Relaxed surfaces of YZr4N6 (C2/m)

Miller indices refer to the conventional cell with roughly a = 5.7 Å, b = 9.8 Å, c = 5.7 Å, beta = 109.5°. A slab's termination, or an adsorbate's site, needn't be the most stable one. Unless it was free, the lattice is the bulk crystal's, which may come from another functional.

A (10-1) slab (30 N, 5 Y and 20 Zr atoms), relaxed in r2SCAN:
55
Lattice="6.4808 0 0 0 9.893 0 0 0 24.5776" pbc="T T F"
N 1.595 0 7.542
Y 3.249 4.946 7.505
N 4.899 0 7.713
Zr 0.035 1.676 7.836
N 4.772 3.047 7.779
N 1.704 3.05 7.813
N 1.704 6.843 7.813
N 4.772 6.846 7.779
Zr 0.035 8.217 7.836
Zr 3.206 1.58 7.895
Zr 3.206 8.313 7.895
N 3.242 4.946 9.749
N 6.455 1.802 9.929
Zr 4.876 3.386 9.942
Zr 4.876 6.507 9.942
N 6.455 8.091 9.929
Y 4.9 0 10.031
N 3.305 1.79 10.003
Zr 1.642 3.346 9.983
N 0.028 4.946 10.032
Zr 1.642 6.547 9.983
N 3.305 8.103 10.003
N 1.647 0 12.301
N 4.891 0 12.277
Zr 0.029 1.602 12.289
Zr 3.269 1.684 12.289
N 1.602 3.113 12.278
N 4.936 3.113 12.3
Y 0.029 4.946 12.289
N 1.602 6.78 12.278
N 4.936 6.78 12.3
Zr 3.269 8.209 12.289
Zr 0.029 8.291 12.289
Y 1.638 0 14.546
N 0.03 4.946 14.545
N 0.083 1.802 14.649
N 3.233 1.79 14.575
Zr 4.896 3.346 14.594
Zr 1.662 3.386 14.635
Zr 1.662 6.507 14.635
Zr 4.896 6.547 14.594
N 0.083 8.091 14.649
N 3.233 8.103 14.575
N 3.296 4.946 14.828
Zr 3.332 1.58 16.682
Zr 0.023 1.676 16.742
Zr 0.023 8.217 16.742
Zr 3.332 8.313 16.682
N 1.766 3.047 16.798
N 4.834 3.05 16.764
N 1.766 6.846 16.798
N 4.834 6.843 16.764
N 1.639 0 16.865
N 4.943 0 17.036
Y 3.289 4.946 17.073

A (131) slab (30 N, 5 Y and 20 Zr atoms), relaxed in r2SCAN:
55
Lattice="7.2968 0 0 2.8612 8.7428 0 0 0 24.8852" pbc="T T F"
N 6.319 7.525 7.552
Y 4.074 8.338 7.743
N 5.07 3.145 7.801
N 6.186 0.31 7.88
Zr 4.106 1.178 7.922
Zr 7.132 2.67 7.865
Zr 5.425 5.425 7.938
Zr 8.284 6.866 7.934
N 1.943 1.702 7.95
N 7.537 4.789 7.967
N 3.402 6.218 7.96
N 7.083 2.537 9.922
N 4.072 1.135 10.009
N 5.451 5.427 10.048
N 8.497 6.857 10.022
Zr 6.234 0.337 10.13
Zr 1.878 1.809 10.121
Zr 3.336 6.167 10.078
Y 4.813 3.272 10.217
Zr 7.71 4.731 10.184
N 3.867 8.424 10.167
N 2.485 4.014 10.346
N 1.985 1.733 12.348
N 3.343 6.188 12.313
N 6.239 0.341 12.41
Zr 4.064 1.053 12.397
Y 8.367 6.92 12.443
Zr 3.992 8.358 12.371
N 4.591 3.364 12.537
Zr 2.512 4.044 12.488
N 7.633 4.756 12.475
Zr 5.444 5.481 12.515
N 6.093 7.652 12.573
N 4.09 1.083 14.54
Zr 6.162 0.366 14.701
Y 1.762 1.825 14.668
N 5.569 5.415 14.718
Zr 4.697 3.288 14.764
Zr 7.638 4.76 14.755
Zr 6.1 7.672 14.808
N 3.985 8.413 14.837
N 2.503 3.962 14.876
N 8.236 6.983 14.863
N 6.789 2.56 14.963
N 6.335 0.308 16.919
N 4.632 3.395 16.935
N 6.034 7.621 16.925
Zr 4.011 8.415 16.947
Zr 6.74 2.426 17.02
Zr 2.469 3.919 16.963
N 7.686 4.787 17.005
Zr 8.449 6.973 16.951
N 1.506 1.952 17.084
Y 5.362 5.502 17.142
N 3.117 6.314 17.334
